Relaxed crystal structures

Y2Cu2CdTe5 (R3m), relaxed in r2SCAN:
{"group": "R3m", "cell": {"a": 4.403, "c": 52.845}, "sites": [["Y", "3a", 0, 0, 0], ["Te", "3a", 0, 0, 0.6984], ["Cd", "3a", 0, 0, 0.753], ["Te", "3a", 0, 0, 0.4399], ["Cu", "3a", 0, 0, 0.4889], ["Te", "3a", 0, 0, 0.1688], ["Y", "3a", 0, 0, 0.8708], ["Te", "3a", 0, 0, 0.5692], ["Cu", "3a", 0, 0, 0.6185], ["Te", "3a", 0, 0, 0.2979]]}

LuCuTeSe (P3m1), relaxed in r2SCAN:
{"group": "P3m1", "cell": {"a": 4.203, "c": 6.546}, "sites": [["Lu", "1a", 0, 0, 0], ["Se", "1b", "1/3", "2/3", 0.2082], ["Te", "1c", "2/3", "1/3", 0.708], ["Cu", "1b", "1/3", "2/3", 0.5782]]}

LuCuTe2 (P63mc), relaxed in r2SCAN:
{"group": "P6_3mc", "cell": {"a": 4.293, "c": 13.731}, "sites": [["Lu", "2b", "1/3", "2/3", 0], ["Te", "2a", 0, 0, 0.1203], ["Cu", "2a", 0, 0, 0.3099], ["Te", "2b", "1/3", "2/3", 0.3655]]}

Y2Cu2HgTe5 (R3m), relaxed in r2SCAN:
{"group": "R3m", "cell": {"a": 4.411, "c": 52.761}, "sites": [["Y", "3a", 0, 0, 0], ["Te", "3a", 0, 0, 0.6981], ["Hg", "3a", 0, 0, 0.7532], ["Te", "3a", 0, 0, 0.4398], ["Cu", "3a", 0, 0, 0.4887], ["Te", "3a", 0, 0, 0.1685], ["Y", "3a", 0, 0, 0.8707], ["Te", "3a", 0, 0, 0.569], ["Cu", "3a", 0, 0, 0.6185], ["Te", "3a", 0, 0, 0.2977]]}
